Relaxed structures: In0.4375Ga0.5625As/Al0.125Ga0.875As0.1875Sb0.8125 on In0.375Al0.625As(001)

Each layer is strained to the substrate's lattice, and an alloy is one quasirandom cell.

Bulk Al0.125Ga0.875As0.1875Sb0.8125, strained in its (001) plane (2 Al, 3 As, 14 Ga and 13 Sb atoms), relaxed in r2SCAN+rVV10:
32
Lattice="8.235 0 0 0 8.235 0 0 0 12.4228" pbc="T T T"
Al 0 0.115 0.678
Ga 8.233 4.021 0.69
Ga 4.12 0.001 0.834
Ga 4.119 4.114 0.826
Sb 2.006 4.101 2.346
Sb 2.006 0.014 2.353
Sb 6.23 0.014 2.361
Sb 6.228 4.099 2.354
Ga 6.284 6.173 3.943
Ga 1.968 2.06 3.958
Ga 6.27 2.059 3.965
Al 1.935 6.174 3.954
As 0.002 2.058 5.43
Sb 4.118 2.06 5.438
Sb 4.123 6.174 5.445
As 8.227 6.176 5.443
Ga 8.233 0.004 6.834
Ga 8.233 4.113 6.833
Ga 4.121 0.015 7.021
Ga 4.122 4.101 7.02
Sb 2.007 0.018 8.515
Sb 6.23 0.021 8.519
Sb 2.009 4.098 8.511
Sb 6.228 4.095 8.515
Ga 1.959 2.061 10.145
Ga 6.278 2.061 10.147
Ga 2.047 6.173 10.062
Ga 6.188 6.173 10.062
As -0.001 2.068 11.627
Sb 0 6.172 11.639
Sb 4.118 6.176 11.649
Sb 4.119 2.056 11.651

A superlattice of the two layers (4 Al, 29 As, 34 Ga, 10 In and 19 Sb atoms), relaxed in r2SCAN:
96
Lattice="8.235 0 0 0 8.235 0 0 0 36.2142" pbc="T T T"
In 8.209 4.128 0.65
In 8.212 8.223 0.657
Ga 4.138 4.148 0.783
Ga 4.14 8.203 0.828
As 6.102 4.116 2.236
As 2.128 4.206 2.155
As 2.111 8.143 2.194
As 6.126 0.001 2.274
Ga 2.088 6.156 3.628
Ga 6.152 6.158 3.632
In 2.085 2.075 3.67
Ga 6.138 2.077 3.651
As 0 6.093 4.971
As 8.119 2.154 5.087
As 4.123 6.174 5.056
As 4.226 2.056 5.179
Ga 4.147 4.153 6.492
Ga 8.189 4.161 6.498
Ga 4.159 8.195 6.499
In 8.199 8.204 6.525
As 2.066 4.121 7.817
As 2.178 0.004 7.913
As 6.151 4.226 7.939
As 6.061 8.135 8.033
In 2.134 2.09 9.47
In 6.116 2.088 9.477
In 2.121 6.152 9.464
Ga 6.116 6.157 9.467
As 8.13 6.173 10.837
As 0.009 2.062 10.96
As 4.227 6.153 11.051
As 4.125 2.077 11.18
Ga 4.159 4.156 12.52
In 8.195 4.158 12.485
Ga 4.16 8.193 12.485
In 8.197 8.194 12.477
As 2.153 4.234 13.917
As 2.159 8.115 13.902
As 6.083 4.12 14.043
As 6.078 8.231 14.029
In 2.112 2.055 15.36
Ga 6.12 2.058 15.415
Ga 2.113 6.176 15.399
Ga 6.127 6.176 15.416
As 0.004 6.175 16.731
As 8.148 2.061 16.798
As 4.2 2.054 16.939
As 4.118 6.177 16.869
Al 8.216 8.219 18.125
Ga 8.215 4.134 18.151
Ga 4.135 4.132 18.282
Ga 4.137 8.216 18.294
Sb 2.009 4.122 19.79
Sb 6.226 4.141 19.833
Sb 2.003 8.228 19.792
Sb 6.235 8.206 19.836
Ga 1.955 2.057 21.38
Ga 6.282 2.056 21.392
Al 1.952 6.176 21.422
Ga 6.27 6.174 21.456
As 0.004 2.057 22.876
Sb 4.116 2.059 22.868
As 0.005 6.175 22.91
Sb 4.114 6.175 22.946
Ga 0.002 0.007 24.294
Ga 0.002 4.107 24.291
Ga 4.119 0.036 24.492
Ga 4.119 4.081 24.488
Sb 2.002 0.023 25.986
Sb 6.236 0.025 25.984
Sb 2.005 4.091 25.979
Sb 6.234 4.09 25.978
Ga 2.039 6.171 27.531
Ga 6.198 6.171 27.529
Ga 1.95 2.062 27.617
Ga 6.286 2.062 27.619
As 0.001 2.068 29.113
Sb 4.117 2.058 29.105
Sb 0 6.17 29.131
Sb 4.119 6.176 29.106
Al 0.003 0.119 30.597
Ga 0 4.014 30.615
Ga 4.116 0.005 30.705
Ga 4.115 4.112 30.701
Sb 2.028 0.019 32.257
Sb 6.205 0.034 32.25
Sb 2.031 4.098 32.257
Sb 6.2 4.083 32.252
Ga 6.252 6.178 33.801
Ga 2.012 2.056 33.881
Ga 6.218 2.056 33.894
Al 1.968 6.179 33.858
As 8.209 6.178 35.245
As 0 2.056 35.272
Sb 4.146 6.186 35.377
Sb 4.113 2.048 35.465
